Relaxed surfaces of Mg2Sn3O8 (P63mc)

Miller indices refer to the conventional cell with roughly a = 6.3 Å, c = 9.5 Å. A slab's termination, or an adsorbate's site, needn't be the most stable one. Unless it was free, the lattice is the bulk crystal's, which may come from another functional.

A (11-21) slab (16 Mg, 64 O and 24 Sn atoms), relaxed in r2SCAN+rVV10 with the first 40 atoms held:
104
Lattice="10.8018 0 0 5.4009 9.7671 0 0 0 27.0072" pbc="T T F"
Mg 7.201 5.682 11.287
O 2.8 2.243 11.593
Mg 14.402 6.804 11.665
O 5.599 7.072 11.755
O 10.802 7.179 11.791
O 8.2 2.133 11.918
Sn 9.914 3.315 12.113
Sn 9.026 8.192 12.133
Sn 4.513 3.302 12.153
O 6.316 4.216 12.411
O 12.631 9.091 12.436
O 11.717 4.199 12.46
O 7.201 9.251 12.489
Mg 9.001 0.3 12.765
Mg 1.8 1.423 13.143
O 8.002 6.629 13.07
O 10.603 1.69 13.233
O 5.401 1.797 13.269
O 13.403 6.519 13.396
Sn 7.177 2.811 13.61
Sn 6.289 7.688 13.63
Sn 11.69 7.701 13.59
O 3.571 3.71 13.913
O 9.887 8.585 13.937
O 15.288 8.601 13.889
O 9.001 3.869 13.967
Mg 12.602 4.686 14.242
O 8.2 1.247 14.548
Mg 9.001 5.809 14.62
O 11 6.076 14.71
O 5.401 6.183 14.746
O 2.8 1.138 14.873
Sn 4.513 2.32 15.068
Sn 9.914 2.306 15.108
Sn 14.427 7.197 15.088
O 6.316 3.204 15.415
O 11.717 3.22 15.367
O 7.231 8.096 15.391
O 12.602 8.255 15.444
Mg 9.001 9.072 15.72
O 7.889 8.475 7.157
O 5.551 3.9 7.273
O 10.001 0.523 7.715
Sn 6.388 9.44 7.791
Sn 7.155 4.684 7.963
O 8.879 5.691 8.019
O 3.384 5.856 8.076
Mg 12.549 6.603 8.64
Mg 9.049 7.661 8.581
O 8.248 3.175 8.735
Sn 4.346 4.419 8.917
O 10.984 7.848 8.866
O 2.854 3.028 9.012
O 5.365 8.098 8.959
Sn 9.805 4.337 9.286
Sn 14.491 9.333 9.289
O 11.615 5.076 9.363
O 1.854 0.316 9.505
O 7.324 0.449 9.578
O 6.19 5.234 9.585
Mg 3.56 1.359 9.958
O 13.469 7.707 10.099
Mg 7.135 2.294 10.194
O 5.194 2.673 10.274
O 10.747 2.786 10.305
O 8.027 7.496 10.434
Sn 12.588 3.754 10.595
Sn 11.665 8.722 10.559
Sn 6.329 8.669 10.667
O 9.874 9.626 10.941
O 8.968 4.761 11.047
O 3.537 4.856 11.045
O 15.398 9.676 11.038
Mg 7.198 0.401 15.999
O 13.407 5.641 16.07
O 5.234 0.699 16.163
O 10.807 0.775 16.16
O 8.092 5.52 16.508
Sn 11.713 6.719 16.535
Sn 1.752 1.854 16.581
Sn 6.279 6.664 16.638
O 8.961 2.735 16.942
O 3.586 2.863 16.924
O 4.462 7.586 16.898
O 10.016 7.788 16.935
Mg 7.048 3.679 17.178
O 10.74 5.216 17.531
Mg 3.69 4.798 17.615
O 5.616 5.048 17.581
O 8.07 0.162 17.679
O 3.003 0.339 17.748
Sn 9.768 1.144 17.947
Sn 4.668 1.391 17.971
Sn 9.055 6.444 18.058
O 7.337 7.465 18.321
O 11.67 1.811 18.404
O 12.553 7.149 18.4
Mg 14.191 8.272 18.385
O 6.133 2.364 18.61
Mg 6.788 9.351 18.722
O 15.696 9.352 19.127
O 2.574 4.522 19.278
Sn 11.751 5.493 19.265
O 9.958 6.132 19.869

A (11-22) slab (16 Mg, 64 O and 24 Sn atoms), relaxed in r2SCAN+rVV10 with the first 40 atoms held:
104
Lattice="10.8018 0 0 0 11.1609 0 0 0 24.6009" pbc="T T F"
O 8.2 1.575 10.834
O 8.002 7.156 10.834
O 3.571 4.118 10.874
O 1.83 9.698 10.874
O 9.001 4.257 10.968
O 7.201 9.838 10.968
O 2.8 1.383 11.118
O 2.601 6.964 11.118
Mg 1.8 4.972 11.449
Mg 3.601 10.553 11.449
Sn 4.513 2.471 11.619
Sn 0.888 8.052 11.619
Sn 9.914 2.448 11.654
Sn 6.289 8.029 11.654
Mg 7.201 0.374 12.111
O 0.915 3.261 12.146
Mg 9.001 5.954 12.111
O 4.486 8.841 12.146
O 6.316 3.232 12.188
O 9.887 8.813 12.188
O 5.203 0.608 12.269
O 0 0.702 12.332
O 0.198 6.189 12.269
O 5.401 6.282 12.332
Sn 1.776 1.589 12.93
Sn 3.625 7.169 12.93
O 2.601 5.413 13.42
O 2.8 10.994 13.42
O 8.972 2.375 13.46
O 7.231 7.956 13.46
O 3.601 2.515 13.554
O 1.8 8.095 13.554
O 8.002 5.221 13.704
O 8.2 10.802 13.704
Mg 7.201 3.23 14.035
Mg 9.001 8.81 14.035
Sn 4.513 0.706 14.24
Sn 9.914 0.729 14.205
Sn 0.888 6.286 14.24
Sn 6.289 6.31 14.205
O 0.248 4.175 7.094
O 5.153 9.755 7.094
Sn 1.82 4.844 7.949
Sn 3.581 10.424 7.949
O 2.949 3.189 8.248
O 2.452 8.769 8.248
O 1.892 0.269 8.296
O 3.509 5.849 8.296
O 7.253 0.317 8.415
O 8.95 5.898 8.415
O 8.285 3.012 8.555
O 7.918 8.593 8.555
Sn 9.848 4.265 8.827
Sn 6.355 9.845 8.827
Mg 8.891 1.108 8.963
Mg 7.311 6.689 8.963
Sn 4.488 4.205 9.112
Sn 0.913 9.786 9.112
Mg 1.793 1.96 9.436
O 6.268 4.989 9.405
Mg 3.608 7.541 9.436
O 9.934 10.57 9.405
O 10.644 2.308 9.666
O 5.392 2.466 9.741
O 0.874 4.957 9.666
O 5.559 7.888 9.666
O 0.009 8.046 9.741
O 4.527 10.537 9.666
Sn 7.223 3.325 10.247
Sn 8.98 8.905 10.247
Mg 3.558 4.171 14.655
Mg 1.843 9.752 14.655
O 0.904 1.443 14.785
O 5.56 4.446 14.827
O 10.751 4.541 14.825
O 4.497 7.024 14.785
O 10.643 10.026 14.827
O 5.452 10.121 14.825
O 6.28 1.577 14.852
O 9.923 7.157 14.852
Sn 9.03 5.481 15.541
Sn 7.172 11.061 15.541
O 3.608 0.563 16.116
O 2.63 3.358 16.137
O 1.792 6.144 16.116
O 2.771 8.938 16.137
O 9.008 0.845 16.189
O 7.765 3.697 16.234
O 7.195 6.426 16.189
O 8.438 9.278 16.234
Mg 1.825 1.491 16.586
Sn 0.997 4.333 16.644
Mg 3.576 7.072 16.586
Sn 4.404 9.914 16.644
Sn 6.084 4.665 16.76
Sn 10.119 10.246 16.76
Mg 9.339 2.783 17.058
Mg 6.863 8.364 17.058
O 9.878 4.942 17.277
O 6.325 10.523 17.277
O 0.39 2.617 17.456
O 5.011 8.198 17.456
O 4.547 5.362 17.575
O 0.854 10.943 17.575
